Relaxed structures: Pm-3m PbTiO3(100) on Fm-3m MgO(100)

5 cells of PbTiO3(100) on 8 of MgO(100), with [02-1] along [001]; the film is strained by −4.8% and −4.8% in the plane and +4.4% along its normal. The learned potential PET-MAD placed the film on the substrate, for up to three pairs of terminations. DFT then relaxed up to 6 Å on each side of the interface, with the rest of the substrate held and the rest of the film rigid, and the same atoms of each slab alone.

The strained slab of Pm-3m PbTiO3(100) alone (75 O, 25 Pb and 25 Ti atoms), relaxed in r2SCAN+rVV10:
125
Lattice="5.9181 5.9181 0 -5.9181 5.9181 0 0 0 32" pbc="T T F"
O -0.307 10.944 6.697
O 0.889 2.668 6.804
O -1.496 7.397 6.791
O 4.405 7.409 6.801
O 0.911 8.565 6.825
O 3.245 3.852 6.93
O -0.305 5.027 6.894
O -3.846 6.203 6.901
O 2.062 6.198 6.949
Ti -0.881 3.225 7.039
O -2.673 3.858 6.954
Ti 3.884 5.621 7.036
Ti 0.256 6.831 7.037
Ti -3.27 7.984 7.044
Ti 1.416 10.365 7.035
Pb 1.488 4.47 8.715
Pb -2.104 5.583 8.734
Pb 2.645 7.991 8.718
O -0.865 3.215 8.931
O 3.918 5.636 8.922
O 0.243 6.838 8.931
O -3.264 7.979 8.93
Pb -0.935 9.17 8.929
O 1.387 10.354 8.921
Pb 0.314 0.893 8.962
O -1.465 1.473 11.016
O 0.878 2.656 11.01
Ti -0.9 3.263 11.009
O -2.68 3.837 10.976
O 3.26 3.844 10.971
O -0.306 5.028 11.02
Ti 3.826 5.633 11.038
O -3.874 6.213 10.973
O 2.063 6.223 10.982
Ti 0.28 6.796 11.004
O -1.495 7.397 11.017
Ti -3.267 7.989 11.04
O 0.852 8.585 11.012
Ti 1.469 10.342 11.04
O -0.308 10.95 11.006
Pb 0.282 0.887 13.03
O -0.901 3.254 13.03
Pb 1.466 4.438 13.03
Pb -2.085 5.621 13.03
O 3.833 5.621 13.03
O 0.282 6.805 13.03
O -3.268 7.988 13.03
Pb 2.65 7.988 13.03
Pb -0.901 9.172 13.03
O 1.466 10.356 13.03
O 0.874 2.662 15.081
Ti -0.901 3.254 15.081
O -2.677 3.846 15.081
O 3.242 3.846 15.081
O -0.309 5.029 15.081
Ti 3.833 5.621 15.081
O -3.86 6.213 15.081
O 2.058 6.213 15.081
Ti 0.282 6.805 15.081
O -1.493 7.397 15.081
O 4.425 7.397 15.081
Ti -3.268 7.988 15.081
O 0.874 8.58 15.081
Ti 1.466 10.356 15.081
O -0.309 10.947 15.081
Pb 0.282 0.887 17.131
O -0.901 3.254 17.131
Pb 1.466 4.438 17.131
Pb -2.085 5.621 17.131
O 3.833 5.621 17.131
O 0.282 6.805 17.131
O -3.268 7.988 17.131
Pb 2.65 7.988 17.131
Pb -0.901 9.172 17.131
O 1.466 10.356 17.131
O 0.874 2.662 19.182
Ti -0.901 3.254 19.182
O -2.677 3.846 19.182
O 3.242 3.846 19.182
O -0.309 5.029 19.182
Ti 3.833 5.621 19.182
O -3.86 6.213 19.182
O 2.058 6.213 19.182
Ti 0.282 6.805 19.182
O -1.493 7.397 19.182
O 4.425 7.397 19.182
Ti -3.268 7.988 19.182
O 0.874 8.58 19.182
Ti 1.466 10.356 19.182
O -0.309 10.947 19.182
Pb 0.384 0.897 21.197
O -0.949 3.252 21.212
Pb 1.567 4.448 21.197
Pb -1.984 5.632 21.197
O 3.785 5.619 21.212
O 0.234 6.803 21.212
O -3.317 7.986 21.212
Pb 2.751 7.999 21.197
Pb -0.8 9.183 21.197
O 1.418 10.354 21.212
O 0.841 2.646 23.237
O -2.71 3.83 23.237
O 2.024 6.197 23.237
O -1.526 7.38 23.237
O -0.343 10.931 23.237
Ti -0.843 3.243 23.314
O 3.111 3.884 23.335
Ti -4.394 4.426 23.314
O -0.439 5.067 23.335
Ti 3.892 5.61 23.314
O -3.99 6.251 23.335
Ti 0.341 6.793 23.314
O 4.295 7.434 23.335
Ti -3.21 7.977 23.314
O 0.744 8.618 23.335
Pb 0.595 0.805 25.297
O -0.99 3.282 25.256
Pb 1.778 4.356 25.297
Pb -1.773 5.54 25.297
O 3.745 5.649 25.256
O 0.194 6.832 25.256
Pb 2.962 7.907 25.297
O -3.357 8.016 25.256
Pb -0.589 9.091 25.297
O 1.378 10.383 25.256

The interface (72 Mg, 147 O, 25 Pb and 25 Ti atoms), relaxed in r2SCAN+rVV10:
269
Lattice="5.9181 5.9181 0 -5.9181 5.9181 0 0 0 51.84" pbc="T T F"
O 1.477 1.479 6.76
Mg -0.003 2.959 6.776
Mg 2.956 2.959 6.776
O -1.482 4.438 6.76
O 1.477 4.438 6.76
O 4.436 4.438 6.76
Mg -2.962 5.918 6.776
Mg -0.003 5.918 6.776
Mg 2.956 5.918 6.776
Mg 5.915 5.918 6.776
O -1.482 7.397 6.76
O 1.477 7.398 6.76
O 4.436 7.397 6.76
Mg -0.003 8.877 6.776
Mg 2.956 8.877 6.776
O 1.477 10.357 6.76
Mg 1.477 1.479 8.864
O -0.003 2.958 8.883
O 2.956 2.959 8.883
Mg -1.482 4.439 8.864
Mg 1.477 4.439 8.864
Mg 4.436 4.439 8.864
O -2.962 5.918 8.883
O -0.003 5.918 8.883
O 2.956 5.918 8.883
O 5.915 5.918 8.883
Mg -1.482 7.397 8.864
Mg 1.477 7.397 8.864
Mg 4.436 7.397 8.864
O -0.003 8.877 8.883
O 2.956 8.877 8.883
Mg 1.477 10.357 8.864
O 1.478 1.479 10.976
Mg -0.002 2.959 10.959
Mg 2.957 2.959 10.959
O -1.481 4.438 10.976
O 1.478 4.438 10.976
O 4.437 4.438 10.976
Mg -2.961 5.918 10.959
Mg -0.002 5.918 10.959
Mg 2.957 5.918 10.959
Mg 5.916 5.918 10.959
O -1.481 7.397 10.976
O 1.478 7.397 10.976
O 4.437 7.397 10.976
Mg -0.002 8.877 10.959
Mg 2.957 8.877 10.959
O 1.478 10.356 10.976
O 0 0 13.059
Mg -1.48 1.48 13.059
Mg 1.48 1.48 13.059
O -2.959 2.959 13.059
O 0 2.959 13.059
O 2.959 2.959 13.059
Mg -4.439 4.439 13.059
Mg -1.48 4.439 13.059
Mg 1.479 4.439 13.059
Mg 4.439 4.439 13.059
O -2.959 5.918 13.059
O 0 5.918 13.059
O 2.959 5.918 13.059
Mg -1.48 7.398 13.059
Mg 1.479 7.398 13.059
O 0 8.877 13.059
Mg 0 0 15.151
O -1.48 1.48 15.151
O 1.48 1.48 15.151
Mg -2.959 2.959 15.151
Mg 0 2.959 15.151
Mg 2.959 2.959 15.151
O -4.439 4.439 15.151
O -1.48 4.439 15.151
O 1.479 4.439 15.151
O 4.439 4.439 15.151
Mg -2.959 5.918 15.151
Mg 0 5.918 15.151
Mg 2.959 5.918 15.151
O -1.48 7.398 15.151
O 1.479 7.398 15.151
Mg 0 8.877 15.151
O 0 0 17.243
Mg -1.48 1.48 17.243
Mg 1.48 1.48 17.243
O -2.959 2.959 17.243
O 0 2.959 17.243
O 2.959 2.959 17.243
Mg -4.439 4.439 17.243
Mg -1.48 4.439 17.243
Mg 1.479 4.439 17.243
Mg 4.439 4.439 17.243
O -2.959 5.918 17.243
O 0 5.918 17.243
O 2.959 5.918 17.243
Mg -1.48 7.398 17.243
Mg 1.479 7.398 17.243
O 0 8.877 17.243
O -1.478 1.477 19.341
O 1.48 1.483 19.342
Mg 0.008 2.962 19.342
Mg 2.958 2.965 19.349
O -1.474 4.442 19.334
O 4.435 4.435 19.35
Mg -2.959 5.924 19.332
Mg 0.008 5.922 19.344
Mg 2.962 5.912 19.349
Mg 5.912 5.916 19.342
O -1.481 7.401 19.344
O 1.482 7.394 19.344
Mg -0.006 8.873 19.344
Mg 2.961 8.872 19.332
O 1.476 10.354 19.333
O 1.485 4.442 19.35
Mg 1.484 1.497 21.443
O 0.014 2.972 21.432
Mg -1.465 4.447 21.407
O -2.96 5.926 21.404
O 0.012 5.93 21.447
O 5.908 5.908 21.432
Mg 4.438 7.383 21.441
O -0.01 8.865 21.446
O 2.962 8.872 21.401
Mg 1.467 10.35 21.406
O 2.956 2.968 21.484
Mg 1.509 4.447 21.485
Mg 4.413 4.43 21.484
O 2.966 5.91 21.483
Mg -1.497 7.416 21.453
Mg 1.5 7.38 21.451
Mg -2.933 2.999 23.433
Mg -2.984 5.878 23.438
O -1.452 1.52 23.534
Mg -0.032 2.967 23.499
O -1.487 4.458 23.481
Mg -5.883 5.914 23.496
Mg -0.024 5.937 23.51
O -4.461 7.361 23.541
Mg 0.032 8.858 23.51
O 1.489 10.338 23.48
O -1.492 7.371 23.607
O 1.499 7.424 23.597
O 1.438 4.462 23.674
O -1.431 10.335 23.671
Mg 2.9 2.905 23.772
Mg 3.025 5.976 23.763
O 2.695 2.851 25.905
O 3.267 6.04 25.892
Pb 1.344 4.768 26.326
Pb -1.305 10.056 26.314
Pb -2.34 6.653 26.401
Pb 2.415 8.158 26.408
O -1.296 3.951 26.576
O -4.556 4.957 26.572
O 0.03 7.409 26.57
Pb 0.045 1.491 26.792
Ti -1.198 3.907 28.319
Ti -4.655 4.993 28.314
O -1.759 2.024 28.351
O 0.639 3.206 28.401
O 2.994 4.45 28.39
O 5.345 5.693 28.398
O -4.097 6.878 28.357
Ti 0.033 7.411 28.386
O 1.869 6.861 28.475
O -1.799 7.958 28.483
O -0.515 5.629 28.772
O 0.589 9.189 28.771
Ti 2.413 2.716 28.873
O -2.925 4.451 28.856
Ti 3.576 6.187 28.875
Pb -2.299 6.084 30.637
Pb 2.366 8.738 30.641
O 2.354 2.67 30.687
Pb 0.981 5.141 30.73
O 3.635 6.234 30.687
Pb -0.912 9.681 30.731
Pb 0.037 1.493 30.845
O -1.092 3.849 30.825
O -4.754 5.051 30.826
O 0.038 7.412 30.801
O -1.739 2.084 32.809
Ti 2.404 2.676 32.809
O 0.628 3.268 32.809
Ti -1.147 3.86 32.809
O -2.922 4.452 32.809
O 2.996 4.452 32.809
Ti -4.698 5.044 32.809
O -0.555 5.635 32.809
O 5.363 5.635 32.809
Ti 3.588 6.227 32.809
O -4.106 6.819 32.809
O 1.812 6.819 32.809
Ti 0.037 7.411 32.809
O -1.739 8.003 32.809
O 0.628 9.186 32.809
Pb 0.037 1.493 34.859
O 2.404 2.676 34.859
O -1.147 3.86 34.859
O -4.698 5.044 34.859
Pb 1.22 5.044 34.859
Pb -2.331 6.227 34.859
O 3.588 6.227 34.859
O 0.037 7.411 34.859
Pb 2.404 8.595 34.859
Pb -1.147 9.778 34.859
O -1.739 2.084 36.91
Ti 2.404 2.676 36.91
O 0.628 3.268 36.91
Ti -1.147 3.86 36.91
O -2.922 4.452 36.91
O 2.996 4.452 36.91
Ti -4.698 5.044 36.91
O -0.555 5.635 36.91
O 5.363 5.635 36.91
Ti 3.588 6.227 36.91
O -4.106 6.819 36.91
O 1.812 6.819 36.91
Ti 0.037 7.411 36.91
O -1.739 8.003 36.91
O 0.628 9.186 36.91
Pb 0.037 1.493 38.96
O 2.404 2.676 38.96
O -1.147 3.86 38.96
O -4.698 5.044 38.96
Pb 1.22 5.044 38.96
Pb -2.331 6.227 38.96
O 3.588 6.227 38.96
O 0.037 7.411 38.96
Pb 2.404 8.595 38.96
Pb -1.147 9.778 38.96
O -1.727 2.083 40.988
Ti 2.398 2.676 40.951
O 0.634 3.271 40.989
Ti -1.153 3.859 40.951
O -2.917 4.454 40.989
O 3.008 4.45 40.988
Ti -4.704 5.043 40.951
O -0.543 5.634 40.988
O 5.369 5.638 40.989
Ti 3.582 6.227 40.951
O -4.094 6.817 40.988
O 1.818 6.821 40.989
Ti 0.031 7.41 40.951
O -1.733 8.005 40.989
O 0.64 9.185 40.988
O 2.41 2.677 43.049
O -1.141 3.86 43.049
O -4.692 5.044 43.049
O 3.593 6.228 43.049
O 0.042 7.411 43.049
Pb 0.023 1.496 43.154
Pb 1.206 5.046 43.154
Pb -2.344 6.23 43.154
Pb 2.39 8.597 43.154
Pb -1.161 9.781 43.154
Ti 2.397 2.679 44.933
Ti -1.154 3.863 44.933
Ti -4.705 5.047 44.933
Ti 3.581 6.23 44.933
Ti 0.03 7.414 44.933
O -1.726 2.081 45.121
O 0.633 3.267 45.12
O 3.009 4.448 45.121
O -2.918 4.451 45.12
O -0.542 5.632 45.121
O 5.368 5.634 45.12
O -4.093 6.816 45.121
O 1.817 6.818 45.12
O -1.734 8.001 45.12
O 0.641 9.183 45.121

The strained slab of Pm-3m PbTiO3(100) alone (75 O, 25 Pb and 25 Ti atoms), relaxed in r2SCAN+rVV10:
125
Lattice="5.9181 5.9181 0 -5.9181 5.9181 0 0 0 32" pbc="T T F"
O 2.463 2.723 6.696
O -1.116 3.908 6.848
Pb 1.183 4.685 6.784
O -4.587 5.088 6.848
O 3.597 6.282 6.814
Pb -2.608 6.444 6.77
O 0.141 7.408 6.839
Pb 2.339 8.246 6.752
Pb -0.218 1.322 6.894
Pb -1.408 9.758 6.873
Ti -1.179 3.883 8.66
O 3.07 4.456 8.713
Ti -4.689 4.993 8.664
Ti 0.023 7.388 8.66
O -1.73 8.055 8.688
O -1.606 2.073 8.808
O 0.705 3.377 8.759
O 5.413 5.72 8.774
O -4.007 6.821 8.793
O 1.889 6.973 8.836
O 0.587 9.209 8.949
O -2.911 4.432 8.999
O -0.517 5.652 8.982
Ti 3.576 6.213 9.009
Ti 2.388 2.666 9.057
O 2.413 2.685 10.915
Pb -2.335 6.092 10.941
O 3.643 6.24 10.915
Pb 2.348 8.651 10.918
Pb -0.009 1.469 11.011
O -1.087 3.873 11.029
O -4.715 5.054 11.022
Pb 1.039 5.096 10.984
O 0.054 7.434 11.019
Pb -0.989 9.703 10.988
O -1.729 2.087 13.02
Ti 2.414 2.679 13.02
O 0.638 3.271 13.02
Ti -1.137 3.863 13.02
O -2.912 4.455 13.02
O 3.006 4.455 13.02
Ti -4.688 5.046 13.02
O -0.545 5.638 13.02
O 5.373 5.638 13.02
Ti 3.598 6.23 13.02
O -4.096 6.822 13.02
O 1.822 6.822 13.02
Ti 0.047 7.414 13.02
O -1.729 8.005 13.02
O 0.638 9.189 13.02
Pb 0.047 1.496 15.071
O 2.414 2.679 15.071
O -1.137 3.863 15.071
O -4.688 5.046 15.071
Pb 1.23 5.046 15.071
Pb -2.321 6.23 15.071
O 3.598 6.23 15.071
O 0.047 7.414 15.071
Pb 2.414 8.597 15.071
Pb -1.137 9.781 15.071
O -1.729 2.087 17.121
Ti 2.414 2.679 17.121
O 0.638 3.271 17.121
Ti -1.137 3.863 17.121
O -2.912 4.455 17.121
O 3.006 4.455 17.121
Ti -4.688 5.046 17.121
O -0.545 5.638 17.121
O 5.373 5.638 17.121
Ti 3.598 6.23 17.121
O -4.096 6.822 17.121
O 1.822 6.822 17.121
Ti 0.047 7.414 17.121
O -1.729 8.005 17.121
O 0.638 9.189 17.121
Pb 0.047 1.496 19.172
O 2.414 2.679 19.172
O -1.137 3.863 19.172
O -4.688 5.046 19.172
Pb 1.23 5.046 19.172
Pb -2.321 6.23 19.172
O 3.598 6.23 19.172
O 0.047 7.414 19.172
Pb 2.414 8.597 19.172
Pb -1.137 9.781 19.172
O -1.717 2.086 21.199
Ti 2.408 2.679 21.162
O 0.644 3.273 21.2
Ti -1.143 3.862 21.162
O -2.907 4.457 21.2
O 3.018 4.453 21.199
Ti -4.694 5.046 21.162
O -0.533 5.637 21.199
O 5.379 5.641 21.2
Ti 3.592 6.229 21.162
O -4.084 6.82 21.199
O 1.828 6.824 21.2
Ti 0.041 7.413 21.162
O -1.723 8.008 21.2
O 0.65 9.188 21.199
O 2.42 2.679 23.261
O -1.131 3.863 23.261
O -4.682 5.047 23.261
O 3.603 6.23 23.261
O 0.052 7.414 23.261
Pb 0.033 1.498 23.366
Pb 1.216 5.049 23.366
Pb -2.334 6.233 23.366
Pb 2.4 8.6 23.366
Pb -1.151 9.784 23.366
Ti 2.407 2.682 25.145
Ti -1.144 3.866 25.145
Ti -4.694 5.05 25.145
Ti 3.591 6.233 25.145
Ti 0.04 7.417 25.145
O -1.716 2.084 25.332
O 0.643 3.27 25.331
O -2.908 4.453 25.331
O 3.019 4.451 25.332
O -0.532 5.635 25.332
O 5.378 5.637 25.331
O -4.083 6.818 25.332
O 1.827 6.821 25.331
O -1.724 8.004 25.331
O 0.651 9.186 25.332
